Relaxed surfaces of PrWN3 (Pna21)

Miller indices refer to the conventional cell with roughly a = 5.6 Å, b = 5.6 Å, c = 8.1 Å. A slab's termination, or an adsorbate's site, needn't be the most stable one. Unless it was free, the lattice is the bulk crystal's, which may come from another functional.

A (100) slab (24 N, 8 Pr and 8 W atoms), relaxed in r2SCAN:
40
Lattice="5.6121 0 0 0 8.1131 0 0 0 26.5719" pbc="T T F"
N 3.958 4.168 8.064
N 3.936 7.978 8.06
Pr 2.947 2.038 8.827
N 0.35 6.077 9.021
N 5.445 2.005 9.141
W 5.376 4.143 9.17
Pr 2.738 6.085 9.216
W 5.353 8.042 9.164
N 1.738 0.215 10.182
N 1.765 3.796 10.184
N 4.523 4.27 10.77
N 4.495 7.869 10.764
Pr 0.001 2.062 11.703
W 2.655 0.15 11.804
W 2.619 4.153 11.829
N 2.536 6.039 11.802
N 3.192 1.981 11.908
Pr 5.559 6.113 12.123
N 1.26 0.208 13.059
N 1.252 3.773 13.051
N 4.066 4.265 13.513
N 4.058 7.83 13.521
Pr 2.753 2.057 14.449
W 5.425 0.097 14.743
N 0.386 6.038 14.663
N 5.342 1.982 14.77
W 5.461 4.206 14.768
Pr 2.807 6.119 14.869
N 1.717 0.213 15.802
N 1.688 3.813 15.808
N 4.544 4.271 16.39
N 4.571 7.853 16.388
W 2.57 0.087 17.402
Pr 5.544 2.028 17.356
W 2.547 3.986 17.408
N 2.639 6.061 17.43
N 3.156 2.021 17.551
Pr 0.141 6.094 17.745
N 1.152 0.111 18.508
N 1.13 3.922 18.512

A (010) slab (24 N, 8 Pr and 8 W atoms), relaxed in r2SCAN with the first 16 atoms held:
40
Lattice="5.6258 0 0 0 8.1131 0 0 0 27.1096" pbc="T T F"
N 5.593 2.089 11.786
W 0.141 3.902 12.109
Pr 2.649 6.049 12.111
Pr 2.977 1.992 12.192
W 5.485 7.959 12.194
N 0.033 6.145 12.518
N 1.619 0.327 13.392
N 1.526 3.83 13.403
N 4.432 0.327 13.718
N 4.339 3.83 13.707
N 2.846 6.145 14.592
Pr 0.164 1.992 14.917
W 2.672 7.959 14.916
W 2.954 3.902 15
Pr 5.462 6.049 14.998
N 2.78 2.089 15.324
N 1.008 0.099 8.271
N 4.533 4.044 8.367
N 2.825 6.14 9.131
Pr 5.509 6.138 9.275
Pr 5.62 2.051 9.359
W 3.085 4.05 9.437
W 2.436 8.029 9.358
N 2.777 2.082 9.487
N 1.075 4.353 10.498
N 4.381 7.99 10.665
N 1.531 7.914 10.924
N 3.91 4.242 11.068
N 1.097 4.242 16.042
N 4.344 7.914 16.185
N 1.568 7.99 16.445
N 3.887 4.353 16.611
N 5.59 2.082 17.623
W 0.272 4.05 17.673
Pr 2.807 2.051 17.75
Pr 2.696 6.138 17.835
W 5.249 8.029 17.752
N 0.012 6.14 17.978
N 1.72 4.044 18.742
N 3.821 0.099 18.838

A (001) slab (24 N, 8 Pr and 8 W atoms), relaxed in r2SCAN with the first 16 atoms held:
40
Lattice="5.6121 0 0 0 5.6258 0 0 0 30.1213" pbc="T T F"
N 3.172 0.033 11.933
N 5.246 2.846 11.933
N 1.251 1.287 13.675
W 5.57 2.672 13.746
N 1.555 4.099 13.675
W 2.848 5.485 13.746
N 4.046 1.619 14.228
N 4.372 4.432 14.228
Pr 5.572 0.164 15.893
Pr 2.846 2.977 15.893
N 0.366 2.78 15.99
N 2.44 5.593 15.99
N 4.057 1.526 17.731
N 4.361 4.339 17.731
W 2.764 0.141 17.803
W 0.042 2.954 17.803
N 0.229 2.745 7.84
N 2.578 5.558 7.84
Pr 0.084 0.13 8.12
Pr 2.722 2.943 8.12
W 2.826 0.037 9.72
N 4.023 1.586 9.696
W 5.592 2.85 9.72
N 4.395 4.399 9.696
N 1.215 1.201 10.066
N 1.591 4.014 10.066
Pr 2.762 2.619 11.902
Pr 0.044 5.432 11.902
N 1.23 1.171 18.241
N 1.576 3.984 18.241
Pr 2.764 2.686 20.021
N 5.275 2.807 19.994
Pr 0.042 5.499 20.021
N 3.143 5.619 19.994
N 1.39 1.418 21.829
W 5.538 2.689 21.803
N 1.416 4.231 21.829
W 2.88 5.502 21.803
N 4.168 1.451 22.2
N 4.25 4.263 22.2

A (111) slab (36 N, 12 Pr and 12 W atoms), relaxed in r2SCAN with the first 23 atoms held:
60
Lattice="7.9464 0 0 3.9635 9.0337 0 0 0 26.3162" pbc="T T F"
N 2.217 2.874 11.267
Pr 7.849 7.243 11.348
Pr 3.819 7.218 11.4
N 5.673 2.646 11.733
N 3.933 4.927 12.292
N 9.731 8.821 12.307
W 2.112 4.347 12.381
W 6.025 4.321 12.435
N 7.919 4.229 12.459
N 2.252 0.278 12.561
N 6.237 6.497 13.093
Pr 8.091 1.751 13.341
Pr 4.061 1.726 13.392
N 9.693 6.268 13.558
N 3.991 8.041 13.898
W 5.885 8.078 13.986
W 9.798 8.052 14.04
N 2.179 3.45 14.05
N 5.694 3.952 14.283
N 7.977 8.337 14.552
N 6.2 1.126 14.835
Pr 3.886 5.496 14.917
Pr 7.802 5.471 14.968
N 5.106 6.969 7.354
Pr 0.255 0.022 7.983
N 2.758 5.018 8.196
N 7.972 6.302 8.425
N 1.669 1.799 8.85
W 6.127 6.551 8.756
N 6.218 2.026 9
W 9.774 6.308 8.958
N 10.457 8.135 9.361
Pr 4.012 3.403 9.542
Pr 7.917 3.517 9.825
N 5.777 8.072 9.842
N 5.771 5.101 9.915
N 4.028 0.761 10.325
W 5.856 0.83 10.357
W 1.874 0.987 10.498
N 9.677 5.747 10.723
N 7.993 0.976 10.936
N 1.657 0.875 15.252
N 5.795 6.991 15.745
N 3.96 2.474 15.866
N 7.859 3.068 15.908
W 5.845 2.478 16.124
W 1.754 2.612 16.077
N 10.413 7.501 16.196
N 2.186 4.639 16.569
Pr 3.75 0.198 16.928
Pr 7.959 0.11 17.108
N 5.386 4.606 17.295
W 9.779 6.228 17.455
W 6.041 6.381 17.485
N 5.853 1.428 17.615
N 7.916 6.524 17.573
N 2.061 1.965 17.769
N 5.35 7.731 18.434
Pr 3.576 3.8 18.486
N 2.72 5.955 18.971
